Relaxed surfaces of BiInS (Pnma)

Miller indices refer to the conventional cell with roughly a = 17.0 Å, b = 4.1 Å, c = 4.9 Å. A slab's termination, or an adsorbate's site, needn't be the most stable one. Unless it was free, the lattice is the bulk crystal's, which may come from another functional.

A (100) slab (8 Bi, 8 In and 8 S atoms), relaxed in r2SCAN+rVV10 with the first 12 atoms held:
24
Lattice="4.122 0 0 0 4.9234 0 0 0 46.3162" pbc="T T F"
S 1.03 2.252 15.739
In 3.091 0.711 15.918
Bi 3.091 4.021 18.295
Bi 1.03 0.903 19.512
In 1.03 4.212 21.89
S 3.091 2.672 22.068
S 1.03 0.21 24.248
In 3.091 1.75 24.427
Bi 3.091 3.365 26.804
Bi 1.03 1.559 28.021
In 1.03 3.173 30.399
S 3.091 4.713 30.577
S 1.03 0.048 6.858
In 3.091 1.15 7.655
Bi 3.091 3.202 9.674
Bi 1.03 1.506 11.037
In 1.03 3.172 13.378
S 3.091 4.714 13.556
S 1.03 2.252 32.76
In 3.091 0.71 32.939
Bi 3.091 3.968 35.279
Bi 1.03 0.74 36.642
In 1.03 3.612 38.661
S 3.091 2.51 39.459
